Relaxed structures: Fm-3m Cu(111) on P-3m1 CaZn2P2(0001)

7 cells of Cu(111) on 3 of CaZn2P2(0001), with [2-31] along [1-100]; the film is strained by +3.9% and +3.9% in the plane and −2.5% along its normal. The learned potential PET-MAD placed the film on the substrate, for up to three pairs of terminations. DFT then relaxed up to 6 Å on each side of the interface, with the rest of the substrate held and the rest of the film rigid, and the same atoms of each slab alone.

The strained slab of Fm-3m Cu(111) alone (Cu42), relaxed in r2SCAN+rVV10:
42
Lattice="0 6.9347 0 -6.0056 -3.4673 0 0 0 23.04" pbc="T T F"
Cu -4.024 -2.307 6.573
Cu -5.74 -0.326 6.573
Cu -3.166 0.169 6.573
Cu -0.592 0.664 6.573
Cu -4.882 2.151 6.573
Cu -2.308 2.646 6.573
Cu -1.45 5.122 6.573
Cu -5.454 -1.811 8.542
Cu -2.88 -1.316 8.542
Cu -4.596 0.665 8.542
Cu -2.022 1.161 8.542
Cu -3.738 3.142 8.542
Cu -1.164 3.637 8.542
Cu -0.306 6.114 8.542
Cu -4.311 -0.819 10.527
Cu -1.737 -0.324 10.527
Cu -3.453 1.658 10.527
Cu -0.879 2.153 10.527
Cu -5.169 3.639 10.527
Cu -2.595 4.134 10.527
Cu -0.021 4.63 10.527
Cu -4.025 -2.304 12.511
Cu -5.741 -0.323 12.511
Cu -3.167 0.172 12.511
Cu -0.594 0.668 12.511
Cu -4.883 2.154 12.511
Cu -2.31 2.649 12.511
Cu -1.452 5.126 12.511
Cu -5.45 -1.809 14.498
Cu -2.876 -1.313 14.498
Cu -4.592 0.668 14.498
Cu -2.018 1.163 14.498
Cu -3.734 3.145 14.498
Cu -1.16 3.64 14.498
Cu -0.302 6.117 14.498
Cu -4.307 -0.818 16.467
Cu -1.733 -0.323 16.467
Cu -3.449 1.659 16.467
Cu -0.875 2.154 16.467
Cu -5.165 3.64 16.467
Cu -2.591 4.135 16.467
Cu -0.017 4.631 16.467
